Relaxed point defects in MgAg (Pm-3m)

Each is one defect in a periodic cell, named by the atoms that it adds and removes. Nearby atoms may have rearranged, and its site needn't be the most stable one. Unless it was free, the lattice is the bulk crystal's, which may come from another functional.

One Mg vacancy (Ag27Mg26), relaxed in r2SCAN:
53
Lattice="9.9116 0 0 0 9.9116 0 0 0 9.9116" pbc="T T T"
Mg 3.342 0 0
Mg 6.57 0 0
Mg 0 3.342 0
Mg 3.282 3.282 0
Mg 6.63 3.282 0
Mg 0 6.57 0
Mg 3.282 6.63 0
Mg 6.63 6.63 0
Ag 1.541 1.541 1.541
Ag 8.371 1.541 1.541
Ag 1.541 8.371 1.541
Ag 8.371 8.371 1.541
Ag 4.956 1.662 1.662
Ag 1.662 4.956 1.662
Ag 4.956 4.956 1.654
Ag 8.25 4.956 1.662
Ag 4.956 8.25 1.662
Mg 0 0 3.342
Mg 3.282 0 3.282
Mg 6.63 0 3.282
Mg 0 3.282 3.282
Mg 3.285 3.285 3.285
Mg 6.626 3.285 3.285
Mg 0 6.63 3.282
Mg 3.285 6.626 3.285
Mg 6.626 6.626 3.285
Ag 1.662 1.662 4.956
Ag 4.956 1.654 4.956
Ag 8.25 1.662 4.956
Ag 1.654 4.956 4.956
Ag 4.956 4.956 4.956
Ag 8.257 4.956 4.956
Ag 1.662 8.25 4.956
Ag 8.25 8.25 4.956
Ag 4.956 8.257 4.956
Mg 0 0 6.57
Mg 3.282 0 6.63
Mg 6.63 0 6.63
Mg 0 3.282 6.63
Mg 3.285 3.285 6.626
Mg 6.626 3.285 6.626
Mg 0 6.63 6.63
Mg 3.285 6.626 6.626
Mg 6.626 6.626 6.626
Ag 4.956 1.662 8.25
Ag 1.662 4.956 8.25
Ag 8.25 4.956 8.25
Ag 4.956 8.25 8.25
Ag 4.956 4.956 8.257
Ag 1.541 1.541 8.371
Ag 8.371 1.541 8.371
Ag 1.541 8.371 8.371
Ag 8.371 8.371 8.371
